Relaxed surfaces of YTmBi2 (P-3m1)

Miller indices refer to the conventional cell with roughly a = 4.4 Å, c = 7.6 Å. A slab's termination, or an adsorbate's site, needn't be the most stable one. Unless it was free, the lattice is the bulk crystal's, which may come from another functional.

A (10-10) slab (6 Bi, 3 Tm and 3 Y atoms), relaxed in r2SCAN:
12
Lattice="4.4208 0 0 0 7.4977 0 0 0 25.5095" pbc="T T F"
Bi 0 5.577 7.732
Tm 2.21 3.884 9.045
Y 2.21 7.365 9.005
Bi 0 1.9 10.087
Bi 2.21 5.595 11.602
Y 0 0 12.755
Tm 0 3.749 12.755
Bi 2.21 1.903 13.907
Bi 0 5.597 15.423
Y 2.21 0.132 16.505
Tm 2.21 3.614 16.464
Bi 0 1.921 17.777

A (10-10) slab with H added as an adsorbate (12 Bi, 1 H, 6 Tm and 6 Y atoms), relaxed in r2SCAN with the first 14 atoms held:
25
Lattice="4.4208 7.4977 0 -4.4208 7.4977 0 0 0 25.5095" pbc="T T F"
Bi 0 5.577 6.482
Bi 0 13.075 6.482
Tm -2.21 3.884 7.795
Tm 2.21 3.884 7.795
Y -2.21 7.365 7.755
Y 2.21 7.365 7.755
Bi 0 1.9 8.837
Bi 0 9.398 8.837
Bi -2.21 5.595 10.352
Bi 2.21 5.595 10.352
Y 0 0 11.505
Tm 0 3.749 11.505
Y 0 7.498 11.505
Tm 0 11.246 11.505
Bi -2.21 9.449 12.693
Bi 2.21 9.354 12.683
Bi -0.061 5.594 14.073
Bi 0.061 13.092 14.073
Y -2.21 7.665 15.231
Tm 2.21 11.071 15.189
Tm 2.21 3.812 15.429
Y 2.21 7.427 15.459
Bi -0.003 1.916 16.532
H 2.21 5.582 16.517
Bi 0.003 9.414 16.532

A (10-10) slab with CO added as an adsorbate (12 Bi, 1 C, 1 O, 6 Tm and 6 Y atoms), relaxed in r2SCAN with the first 14 atoms held:
26
Lattice="4.4208 7.4977 0 -4.4208 7.4977 0 0 0 25.5095" pbc="T T F"
Bi 0 5.577 6.482
Bi 0 13.075 6.482
Tm -2.21 3.884 7.795
Tm 2.21 3.884 7.795
Y -2.21 7.365 7.755
Y 2.21 7.365 7.755
Bi 0 1.9 8.837
Bi 0 9.398 8.837
Bi -2.21 5.595 10.352
Bi 2.21 5.595 10.352
Y 0 0 11.505
Tm 0 3.749 11.505
Y 0 7.498 11.505
Tm 0 11.246 11.505
Bi 2.21 9.401 12.623
Bi -2.21 9.385 12.676
Bi 0.034 5.625 14.145
Bi -0.034 13.123 14.145
Y 2.21 7.667 15.231
Tm -2.21 11.11 15.192
Tm 2.21 11.175 15.23
Y -2.21 7.587 15.398
Bi -0.021 1.963 16.523
Bi 0.021 9.46 16.523
C -2.21 5.332 16.917
O -2.21 6.269 17.608

A (10-10) slab with CO added as an adsorbate (12 Bi, 1 C, 1 O, 6 Tm and 6 Y atoms), relaxed in r2SCAN with the first 14 atoms held:
26
Lattice="4.4208 7.4977 0 -4.4208 7.4977 0 0 0 25.5095" pbc="T T F"
Bi 0 5.577 6.482
Bi 0 13.075 6.482
Tm -2.21 3.884 7.795
Tm 2.21 3.884 7.795
Y -2.21 7.365 7.755
Y 2.21 7.365 7.755
Bi 0 1.9 8.837
Bi 0 9.398 8.837
Bi -2.21 5.595 10.352
Bi 2.21 5.595 10.352
Y 0 0 11.505
Tm 0 3.749 11.505
Y 0 7.498 11.505
Tm 0 11.246 11.505
Bi -2.21 9.4 12.616
Bi 2.211 9.418 12.682
Bi 0.034 5.566 14.144
Bi -0.041 13.063 14.145
Y 2.207 7.633 15.234
Tm -2.214 11.071 15.187
Y -2.214 7.565 15.257
Tm 2.207 11.159 15.37
Bi 0.019 1.877 16.517
Bi -0.026 9.374 16.517
C -2.217 5.816 16.91
O -2.218 4.843 17.553

A (10-10) slab with CO added as an adsorbate (12 Bi, 1 C, 1 O, 6 Tm and 6 Y atoms), relaxed in r2SCAN with the first 14 atoms held:
26
Lattice="4.4208 7.4977 0 -4.4208 7.4977 0 0 0 25.5095" pbc="T T F"
Bi 0 5.577 6.482
Bi 0 13.075 6.482
Tm -2.21 3.884 7.795
Tm 2.21 3.884 7.795
Y -2.21 7.365 7.755
Y 2.21 7.365 7.755
Bi 0 1.9 8.837
Bi 0 9.398 8.837
Bi -2.21 5.595 10.352
Bi 2.21 5.595 10.352
Y 0 0 11.505
Tm 0 3.749 11.505
Y 0 7.498 11.505
Tm 0 11.246 11.505
Bi -2.21 9.412 12.66
Bi 2.211 9.377 12.682
Bi -0.023 5.614 14.14
Bi 0.009 13.112 14.14
Y -2.218 7.647 15.237
Tm 2.203 11.109 15.183
Tm -2.218 11.152 15.228
Y 2.204 7.574 15.375
Bi 0.006 1.948 16.545
Bi -0.021 9.446 16.544
O 2.204 5.696 17.213
C 2.204 4.792 17.931
